Relaxed surfaces of SrHfSe3 (Pnma)

Miller indices refer to the conventional cell with roughly a = 8.8 Å, b = 3.9 Å, c = 14.4 Å. A slab's termination, or an adsorbate's site, needn't be the most stable one. Unless it was free, the lattice is the bulk crystal's, which may come from another functional.

A (101) slab (8 Hf, 24 Se and 8 Sr atoms), relaxed in r2SCAN+rVV10:
40
Lattice="3.9398 0 0 0 16.9982 0 0 0 30.7137" pbc="T T F"
Se 0.985 16.304 7.752
Se 2.955 4.475 8.727
Se 2.955 12.897 8.892
Sr 2.955 1.295 8.97
Hf 0.985 14.664 9.604
Sr 0.985 10.86 10.22
Se 0.985 7.517 10.412
Hf 0.985 4.682 10.462
Se 2.955 15.974 10.896
Se 0.985 2.186 11.156
Se 0.985 13.259 12.176
Hf 2.955 7.596 12.307
Se 2.955 4.974 12.366
Se 2.955 10.205 12.367
Hf 2.955 14.712 13.276
Sr 2.955 1.913 13.579
Se 0.985 16.359 14.028
Se 0.985 7.6 14.128
Sr 0.985 11.006 14.658
Se 0.985 3.668 15.264
Se 2.955 13.33 15.45
Sr 2.955 5.992 16.056
Se 2.955 9.399 16.586
Se 2.955 0.639 16.685
Sr 0.985 15.085 17.135
Hf 0.985 2.286 17.437
Se 0.985 6.794 18.347
Se 0.985 12.024 18.348
Hf 0.985 9.402 18.406
Se 2.955 3.739 18.538
Se 2.955 14.813 19.558
Se 0.985 1.025 19.818
Se 2.955 9.481 20.302
Hf 2.955 12.316 20.252
Sr 2.955 6.138 20.494
Hf 2.955 2.334 21.11
Sr 0.985 15.704 21.744
Se 0.985 4.101 21.822
Se 0.985 12.523 21.987
Se 2.955 0.694 22.962

A (001) slab (4 Hf, 12 Se and 4 Sr atoms), relaxed in r2SCAN+rVV10:
20
Lattice="3.9398 0 0 0 8.9358 0 0 0 28.9196" pbc="T T F"
Se 2.955 2.837 7.727
Sr 0.985 4.816 8.726
Se 0.985 8.688 9.171
Hf 2.955 1.481 9.842
Se 2.955 5.924 10.771
Se 0.985 2.899 11.054
Hf 0.985 7.516 11.687
Se 2.955 0.23 12.354
Sr 2.955 3.91 13.417
Se 0.985 6.37 13.982
Se 0.985 1.902 14.938
Sr 2.955 8.378 15.502
Se 2.955 4.698 16.566
Hf 0.985 3.048 17.232
Se 0.985 7.367 17.865
Se 2.955 1.456 18.148
Hf 2.955 5.949 19.078
Se 0.985 4.22 19.749
Sr 0.985 0.348 20.194
Se 2.955 7.305 21.193
